Relaxed structures: Pm-3n Nb3Ge(100) on Fm-3m Cu(100)

1 cell of Nb3Ge(100) on 4 of Cu(100), with [001] along [011]; the film is strained by −1.7% and −1.7% in the plane and +1.4% along its normal. The learned potential PET-MAD placed the film on the substrate, for up to three pairs of terminations. DFT then relaxed up to 6 Å on each side of the interface, with the rest of the substrate held and the rest of the film rigid, and the same atoms of each slab alone.

The interface (28 Cu, 5 Ge and 15 Nb atoms), relaxed in r2SCAN+rVV10:
48
Lattice="5.0479 0 0 0 5.0479 0 0 0 38.4" pbc="T T F"
Cu 0 2.523 7.172
Cu 2.524 2.523 7.172
Cu 0 5.047 7.172
Cu 2.524 5.047 7.172
Cu 1.261 1.261 8.89
Cu 3.785 1.261 8.89
Cu 1.261 3.784 8.89
Cu 3.785 3.784 8.89
Cu 0.001 0.001 10.668
Cu 2.525 0.001 10.668
Cu 0.001 2.525 10.668
Cu 2.525 2.525 10.668
Cu 1.262 1.262 12.421
Cu 3.786 1.262 12.421
Cu 1.262 3.786 12.421
Cu 3.786 3.786 12.421
Cu 0 0.011 14.192
Cu 2.524 0.011 14.185
Cu 0 2.514 14.192
Cu 2.524 2.514 14.185
Cu 1.27 3.787 15.938
Cu 3.779 3.787 15.938
Cu 1.273 1.262 15.995
Cu 3.776 1.262 15.995
Cu 0.001 2.54 17.713
Cu 0.001 5.036 17.714
Cu 2.525 2.559 17.773
Cu 2.525 5.01 17.777
Nb 1.278 1.266 19.828
Nb 3.773 1.266 19.827
Ge 0.002 3.79 19.918
Nb 2.526 3.79 20.836
Ge 2.526 1.267 22.366
Nb 0.002 2.54 22.357
Nb 0.002 5.041 22.356
Nb 2.526 3.791 23.598
Nb 1.27 1.27 24.92
Nb 3.782 1.264 24.921
Ge 0.003 3.791 24.921
Nb 2.527 3.789 26.236
Nb 0 0.005 27.533
Ge 2.522 1.265 27.46
Nb 5.047 2.529 27.533
Nb 2.525 3.791 28.903
Nb 1.311 1.269 30.061
Nb 3.734 1.268 30.067
Ge 5.047 3.793 30.092
Nb 2.52 3.793 31.337

The strained slab of Pm-3n Nb3Ge(100) alone (5 Ge and 15 Nb atoms), relaxed in r2SCAN+rVV10:
20
Lattice="5.0479 0 0 0 5.0479 0 0 0 25.6" pbc="T T F"
Ge 0.003 3.794 7.026
Nb 1.321 1.27 7.06
Nb 3.734 1.27 7.06
Nb 2.527 3.794 8.07
Nb 0.004 2.542 9.536
Nb 0.003 5.045 9.536
Ge 2.527 1.27 9.578
Nb 2.527 3.794 10.812
Nb 1.271 1.273 12.11
Nb 3.783 1.267 12.112
Ge 0.004 3.794 12.112
Nb 2.528 3.792 13.427
Nb 0.001 0.008 14.723
Ge 2.524 1.268 14.651
Nb 0 2.532 14.724
Nb 2.526 3.794 16.094
Nb 1.312 1.272 17.252
Nb 3.735 1.271 17.258
Ge 0 3.796 17.283
Nb 2.521 3.796 18.528

The interface (28 Cu, 5 Ge and 15 Nb atoms), relaxed in r2SCAN+rVV10:
48
Lattice="5.0479 0 0 0 5.0479 0 0 0 38.4" pbc="T T F"
Cu 0 2.523 7.41
Cu 2.524 2.523 7.41
Cu 0 5.047 7.41
Cu 2.524 5.047 7.41
Cu 1.261 1.261 9.128
Cu 3.785 1.261 9.128
Cu 1.261 3.784 9.128
Cu 3.785 3.784 9.128
Cu 0.001 0.001 10.906
Cu 2.525 0.001 10.906
Cu 0.001 2.525 10.906
Cu 2.525 2.525 10.906
Cu 1.262 1.262 12.66
Cu 3.786 1.262 12.66
Cu 1.262 3.786 12.66
Cu 3.786 3.786 12.66
Cu 2.533 0.011 14.441
Cu 0.007 2.496 14.42
Cu 2.543 2.474 14.394
Cu 0.013 0.001 14.481
Cu 1.319 3.649 16.093
Cu 3.662 3.723 16.18
Cu 3.869 1.331 16.267
Cu 1.419 1.29 16.376
Cu 0.082 4.799 17.521
Cu 2.895 0.418 18.35
Cu 4.203 2.792 18.516
Cu 1.748 3.072 18.55
Nb 0.548 0.703 19.595
Nb 3.038 1.778 20.873
Ge 0.517 3.113 20.935
Nb 3.049 4.347 20.874
Nb 0.525 0.543 22.117
Ge 3.056 0.537 23.464
Nb 1.78 3.059 23.458
Nb 4.339 3.055 23.47
Nb 0.538 0.538 24.76
Nb 3.064 1.789 26.055
Ge 0.537 3.053 26.054
Nb 3.062 4.323 26.055
Nb 0.539 0.53 27.375
Ge 3.061 0.528 28.58
Nb 1.798 3.053 28.636
Nb 4.326 3.053 28.633
Nb 0.541 0.531 30.076
Nb 3.062 1.752 31.098
Ge 0.54 3.054 31.08
Nb 3.061 4.361 31.103

The strained slab of Pm-3n Nb3Ge(100) alone (5 Ge and 15 Nb atoms), relaxed in r2SCAN+rVV10:
20
Lattice="5.0479 0 0 0 5.0479 0 0 0 25.6" pbc="T T F"
Nb 0.771 0.128 7.083
Ge 0.773 2.653 8.269
Nb 3.298 1.354 8.373
Nb 3.297 3.954 8.375
Nb 0.775 0.13 9.525
Ge 3.299 0.131 10.927
Nb 2.03 2.654 10.868
Nb 4.567 2.655 10.867
Nb 0.774 0.13 12.189
Nb 3.3 1.388 13.48
Ge 0.773 2.653 13.479
Nb 3.298 3.923 13.48
Nb 0.775 0.13 14.8
Ge 3.297 0.128 16.006
Nb 2.034 2.653 16.061
Nb 4.562 2.653 16.058
Nb 0.777 0.131 17.501
Nb 3.297 1.352 18.523
Ge 0.776 2.654 18.506
Nb 3.297 3.961 18.528
